Relaxed structures: Sr4MgZnSb4

In Sr4MgZnSb4, a fraction x of the Sb atoms was replaced by As. Every composition used one cell of 10 atoms with 4 of these sites, and the atoms and the lattice relaxed.

Sr4MgZnSb4 (Cm), relaxed in HSE06 (VASP):
{"group": "Cm", "cell": {"a": 17.707, "b": 4.715, "c": 7.982, "beta": 90.94}, "sites": [["Mg", "2a", 0.0929, 0.5, 0.8438], ["Sb", "2a", 0.0634, 0.5, 0.2101], ["Sb", "2a", 0.1703, 0, 0.7598], ["Sb", "2a", 0.3346, 0.5, 0.2635], ["Sb", "2a", 0.4345, 0, 0.7042], ["Sr", "2a", 0.0259, 0, 0.4947], ["Sr", "2a", 0.2047, 0, 0.1738], ["Sr", "2a", 0.2953, 0.5, 0.6674], ["Sr", "2a", 0.4694, 0.5, 0.9984], ["Zn", "2a", 0.4089, 0, 0.3488]]}

Sr4MgZnSb3As (Cm), relaxed in PBEsol (VASP):
{"group": "Cm", "cell": {"a": 17.065, "b": 4.583, "c": 7.923, "beta": 91.2}, "sites": [["As", "2a", 0.333, 0.5, 0.2316], ["Mg", "2a", 0.4045, 0, 0.156], ["Sb", "2a", 0.0681, 0.5, 0.2962], ["Sb", "2a", 0.1665, 0, 0.7309], ["Sb", "2a", 0.433, 0, 0.7866], ["Sr", "2a", 0.0324, 0, 0.0008], ["Sr", "2a", 0.2142, 0, 0.3345], ["Sr", "2a", 0.2922, 0.5, 0.8495], ["Sr", "2a", 0.4679, 0.5, 0.4983], ["Zn", "2a", 0.0882, 0.5, 0.6511]]}

Sr4MgZnSb3As (Cm), relaxed in r2SCAN (VASP):
{"group": "Cm", "cell": {"a": 17.297, "b": 4.613, "c": 8.036, "beta": 90.95}, "sites": [["As", "2a", 0.1661, 0, 0.7694], ["Mg", "2a", 0.0959, 0.5, 0.844], ["Sb", "2a", 0.0662, 0.5, 0.2106], ["Sb", "2a", 0.3336, 0.5, 0.2697], ["Sb", "2a", 0.4334, 0, 0.704], ["Sr", "2a", 0.033, 0, 0.5009], ["Sr", "2a", 0.2072, 0, 0.1496], ["Sr", "2a", 0.2867, 0.5, 0.6655], ["Sr", "2a", 0.4673, 0.5, 0.9994], ["Zn", "2a", 0.4105, 0, 0.3513]]}

Sr4MgZnSb2As2 (Cm), relaxed in PBEsol (VASP):
{"group": "Cm", "cell": {"a": 16.658, "b": 4.496, "c": 7.93, "beta": 91.6}, "sites": [["As", "2a", 0.1696, 0, 0.7707], ["As", "2a", 0.3361, 0.5, 0.2725], ["Mg", "2a", 0.0956, 0.5, 0.849], ["Sb", "2a", 0.0684, 0.5, 0.2154], ["Sb", "2a", 0.4291, 0, 0.7055], ["Sr", "2a", 0.0328, 0, 0.5038], ["Sr", "2a", 0.2167, 0, 0.1504], ["Sr", "2a", 0.2832, 0.5, 0.6394], ["Sr", "2a", 0.4605, 0.5, 0.0067], ["Zn", "2a", 0.4078, 0, 0.351]]}

Sr4MgZnSb2As2 (Cm), relaxed in r2SCAN (VASP):
{"group": "Cm", "cell": {"a": 16.895, "b": 4.527, "c": 8.025, "beta": 91.34}, "sites": [["As", "2a", 0.1639, 0, 0.7266], ["As", "2a", 0.3316, 0.5, 0.2288], ["Mg", "2a", 0.4041, 0, 0.1513], ["Sb", "2a", 0.0694, 0.5, 0.2946], ["Sb", "2a", 0.4324, 0, 0.7873], ["Sr", "2a", 0.0399, 0, 0.9929], ["Sr", "2a", 0.2157, 0, 0.3588], ["Sr", "2a", 0.2839, 0.5, 0.8499], ["Sr", "2a", 0.4664, 0.5, 0.497], ["Zn", "2a", 0.0928, 0.5, 0.6483]]}

Sr4MgZnSbAs3 (Cm), relaxed in PBEsol (VASP):
{"group": "Cm", "cell": {"a": 16.609, "b": 4.43, "c": 7.756, "beta": 90.68}, "sites": [["As", "2a", 0.0628, 0.5, 0.2075], ["As", "2a", 0.1696, 0, 0.7701], ["As", "2a", 0.3335, 0.5, 0.2697], ["Mg", "2a", 0.0955, 0.5, 0.8562], ["Sb", "2a", 0.4323, 0, 0.7036], ["Sr", "2a", 0.0361, 0, 0.4919], ["Sr", "2a", 0.21, 0, 0.1585], ["Sr", "2a", 0.2875, 0.5, 0.6511], ["Sr", "2a", 0.4645, 0.5, 0.011], ["Zn", "2a", 0.4082, 0, 0.3448]]}

Sr4MgZnSbAs3 (Cm), relaxed in r2SCAN (VASP):
{"group": "Cm", "cell": {"a": 16.832, "b": 4.458, "c": 7.839, "beta": 90.53}, "sites": [["As", "2a", 0.063, 0.5, 0.2047], ["As", "2a", 0.1683, 0, 0.7705], ["As", "2a", 0.3338, 0.5, 0.2703], ["Mg", "2a", 0.0958, 0.5, 0.8559], ["Sb", "2a", 0.4335, 0, 0.7036], ["Sr", "2a", 0.0365, 0, 0.4906], ["Sr", "2a", 0.2095, 0, 0.1579], ["Sr", "2a", 0.2881, 0.5, 0.6524], ["Sr", "2a", 0.4646, 0.5, 0.0116], ["Zn", "2a", 0.4069, 0, 0.347]]}

Sr4MgZnAs4 (Cm), relaxed in PBEsol (VASP):
{"group": "Cm", "cell": {"a": 16.501, "b": 4.366, "c": 7.573, "beta": 91.02}, "sites": [["As", "2a", 0.0604, 0.5, 0.2051], ["As", "2a", 0.1721, 0, 0.7656], ["As", "2a", 0.3331, 0.5, 0.2694], ["As", "2a", 0.4371, 0, 0.699], ["Mg", "2a", 0.0943, 0.5, 0.8473], ["Sr", "2a", 0.0319, 0, 0.4955], ["Sr", "2a", 0.206, 0, 0.1683], ["Sr", "2a", 0.2954, 0.5, 0.6607], ["Sr", "2a", 0.4627, 0.5, 0.001], ["Zn", "2a", 0.4069, 0, 0.3527]]}

Sr4MgZnAs4 (Cm), relaxed in r2SCAN (VASP):
{"group": "Cm", "cell": {"a": 16.694, "b": 4.395, "c": 7.65, "beta": 90.92}, "sites": [["As", "2a", 0.0619, 0.5, 0.3011], ["As", "2a", 0.1663, 0, 0.7295], ["As", "2a", 0.3293, 0.5, 0.2339], ["As", "2a", 0.4394, 0, 0.7976], ["Mg", "2a", 0.4057, 0, 0.1529], ["Sr", "2a", 0.0372, 0, 0.999], ["Sr", "2a", 0.2044, 0, 0.3384], ["Sr", "2a", 0.2942, 0.5, 0.8323], ["Sr", "2a", 0.4679, 0.5, 0.5059], ["Zn", "2a", 0.0937, 0.5, 0.645]]}
